Relaxed structures from a DFT study of the CsCl-type NiAl(110) / 6.9 Si atoms per nm² / CsCl-type NiAl(110) junction

They can include metastable forms and reference structures, such as a clean host or a free molecule. Learned potentials proposed many of the starting structures, and made any amorphous part.

One of the parted halves (31 Al, 31 Ni and 4 Si atoms), relaxed in r2SCAN with the first 20 atoms held:
66
Lattice="7.0148 0 0 2.3382 8.267 0 0 0 34" pbc="T T F"
Ni 3.507 0 6.5
Al 5.846 0.827 6.5
Ni 1.169 1.653 6.5
Al 3.507 2.48 6.5
Ni 5.846 3.307 6.5
Al 1.169 4.133 6.5
Ni 3.507 4.96 6.5
Al 5.846 5.787 6.5
Ni 8.184 6.614 6.5
Al 3.507 7.44 6.5
Ni 0 0 8.525
Al 2.338 0.827 8.525
Ni 4.676 1.653 8.525
Al 7.015 2.48 8.525
Ni 2.338 3.307 8.525
Al 4.676 4.133 8.525
Ni 7.015 4.96 8.525
Al 2.338 5.787 8.525
Ni 4.676 6.614 8.525
Al 7.015 7.44 8.525
Al 5.859 0.818 10.547
Ni 1.182 1.659 10.545
Al 3.508 2.481 10.528
Ni 5.832 3.302 10.547
Al 8.172 4.142 10.545
Al 5.858 5.779 10.541
Ni 8.184 6.613 10.544
Al 3.494 7.451 10.54
Ni 3.511 4.969 10.555
Ni 5.845 8.261 10.554
Ni 4.697 1.684 12.53
Al 7.021 2.475 12.536
Ni 2.318 3.279 12.528
Ni 4.676 6.621 12.502
Al 2.35 0.809 12.591
Al 4.663 4.158 12.6
Ni 7.021 4.987 12.62
Al 2.362 5.764 12.587
Al 6.993 7.464 12.585
Ni 2.337 8.239 12.631
Al 3.499 2.475 14.498
Al 5.801 0.769 14.601
Ni 1.131 1.725 14.622
Ni 5.886 3.206 14.564
Al 1.198 4.183 14.596
Al 5.813 5.815 14.572
Ni 8.189 6.613 14.588
Al 3.543 7.43 14.581
Si 2.309 0.791 16.408
Al 4.675 4.176 16.403
Si 2.343 5.784 16.407
Si 7.005 7.425 16.41
Ni 4.575 1.656 16.491
Si 6.959 2.52 16.51
Ni 2.334 3.23 16.5
Ni 4.674 6.664 16.513
Ni 1.169 1.653 18.224
Ni 3.427 5.005 18.232
Ni 8.166 6.604 18.23
Ni 5.846 8.257 18.194
Ni 5.82 3.265 18.32
Al 5.864 0.782 18.462
Al 8.119 4.159 18.482
Al 5.838 5.744 18.492
Al 3.463 7.482 18.509
Al 3.487 2.497 18.612

One of the parted halves (20 Al and 20 Ni atoms), relaxed in r2SCAN with the first 20 atoms held:
40
Lattice="7.0148 0 0 2.3382 8.267 0 0 0 34" pbc="T T F"
Ni 6.998 0.007 24.459
Al 2.321 0.833 24.459
Ni 4.66 1.66 24.459
Al 6.998 2.487 24.459
Ni 2.321 3.313 24.459
Al 4.66 4.14 24.459
Ni 6.998 4.967 24.459
Al 2.321 5.793 24.459
Ni 4.66 6.62 24.459
Al 6.998 7.447 24.459
Ni 3.49 0.007 26.484
Al 5.829 0.833 26.484
Ni 1.152 1.66 26.484
Al 3.49 2.487 26.484
Ni 5.829 3.313 26.484
Al 8.167 4.14 26.484
Ni 3.49 4.967 26.484
Al 5.829 5.793 26.484
Ni 8.167 6.62 26.484
Al 3.49 7.447 26.484
Al 2.321 0.833 20.35
Al 6.998 2.486 20.35
Al 4.659 4.14 20.35
Al 2.321 5.793 20.35
Al 6.997 7.447 20.351
Ni 6.998 0.006 20.53
Ni 4.659 1.659 20.53
Ni 2.321 3.313 20.53
Ni 6.997 4.966 20.53
Ni 4.659 6.62 20.53
Al 5.829 0.833 22.438
Al 3.49 2.487 22.438
Al 8.167 4.14 22.438
Al 5.829 5.793 22.438
Al 3.49 7.447 22.438
Ni 3.49 0.007 22.468
Ni 1.152 1.66 22.468
Ni 5.829 3.313 22.468
Ni 3.49 4.967 22.468
Ni 8.167 6.62 22.468

One of the parted halves (26 Al, 26 Ni and 4 Si atoms), relaxed in r2SCAN with the first 20 atoms held:
56
Lattice="7.0148 0 0 2.3382 8.267 0 0 0 34" pbc="T T F"
Ni 3.507 0 6.5
Al 5.846 0.827 6.5
Ni 1.169 1.653 6.5
Al 3.507 2.48 6.5
Ni 5.846 3.307 6.5
Al 1.169 4.133 6.5
Ni 3.507 4.96 6.5
Al 5.846 5.787 6.5
Ni 8.184 6.614 6.5
Al 3.507 7.44 6.5
Ni 0 0 8.525
Al 2.338 0.827 8.525
Ni 4.676 1.653 8.525
Al 7.015 2.48 8.525
Ni 2.338 3.307 8.525
Al 4.676 4.133 8.525
Ni 7.015 4.96 8.525
Al 2.338 5.787 8.525
Ni 4.676 6.614 8.525
Al 7.015 7.44 8.525
Al 5.857 0.818 10.539
Ni 1.187 1.654 10.537
Al 3.508 2.482 10.523
Ni 5.83 3.308 10.543
Al 8.173 4.145 10.536
Al 5.858 5.781 10.537
Al 3.495 7.45 10.537
Ni 3.503 4.973 10.57
Ni 8.182 6.615 10.579
Ni 5.853 8.259 10.569
Ni 4.707 1.691 12.518
Al 7.022 2.476 12.507
Ni 2.307 3.279 12.517
Ni 4.678 6.62 12.502
Al 2.363 0.809 12.586
Al 4.65 4.164 12.587
Ni 7.017 4.989 12.605
Al 2.358 5.762 12.626
Al 6.994 7.468 12.633
Ni 2.341 8.238 12.614
Ni 1.128 1.706 14.544
Al 3.503 2.487 14.498
Ni 5.888 3.246 14.5
Al 5.842 0.798 14.6
Al 8.18 4.16 14.608
Al 5.8 5.768 14.59
Al 3.548 7.466 14.577
Ni 8.195 6.608 14.659
Si 2.572 5.598 16.236
Si 6.791 7.595 16.226
Si 2.426 0.812 16.339
Ni 4.642 1.668 16.446
Si 6.955 2.51 16.445
Ni 2.279 3.175 16.465
Al 4.646 4.137 16.456
Ni 4.662 6.682 16.458

One of the parted halves (25 Al and 25 Ni atoms), relaxed in r2SCAN with the first 20 atoms held:
50
Lattice="7.0148 0 0 2.3382 8.267 0 0 0 34" pbc="T T F"
Ni 6.998 0.007 24.459
Al 2.321 0.833 24.459
Ni 4.66 1.66 24.459
Al 6.998 2.487 24.459
Ni 2.321 3.313 24.459
Al 4.66 4.14 24.459
Ni 6.998 4.967 24.459
Al 2.321 5.793 24.459
Ni 4.66 6.62 24.459
Al 6.998 7.447 24.459
Ni 3.49 0.007 26.484
Al 5.829 0.833 26.484
Ni 1.152 1.66 26.484
Al 3.49 2.487 26.484
Ni 5.829 3.313 26.484
Al 8.167 4.14 26.484
Ni 3.49 4.967 26.484
Al 5.829 5.793 26.484
Ni 8.167 6.62 26.484
Al 3.49 7.447 26.484
Al 5.826 0.83 18.326
Al 3.489 2.482 18.326
Al 8.165 4.137 18.327
Al 5.827 5.79 18.329
Al 3.49 7.443 18.325
Ni 3.489 0.002 18.499
Ni 1.15 1.656 18.499
Ni 5.827 3.309 18.497
Ni 3.489 4.963 18.497
Ni 8.166 6.617 18.498
Ni 6.997 0.004 20.441
Al 2.32 0.83 20.411
Ni 4.658 1.658 20.441
Al 6.997 2.484 20.411
Ni 2.321 3.311 20.441
Al 4.659 4.137 20.41
Ni 6.998 4.964 20.443
Al 2.32 5.791 20.411
Ni 4.659 6.616 20.443
Al 6.997 7.444 20.411
Ni 3.493 0.007 22.436
Al 5.829 0.832 22.445
Ni 1.153 1.657 22.436
Al 3.49 2.486 22.445
Ni 5.828 3.312 22.435
Al 8.166 4.138 22.445
Ni 3.489 4.966 22.435
Al 5.828 5.792 22.445
Ni 8.166 6.618 22.436
Al 3.49 7.446 22.445
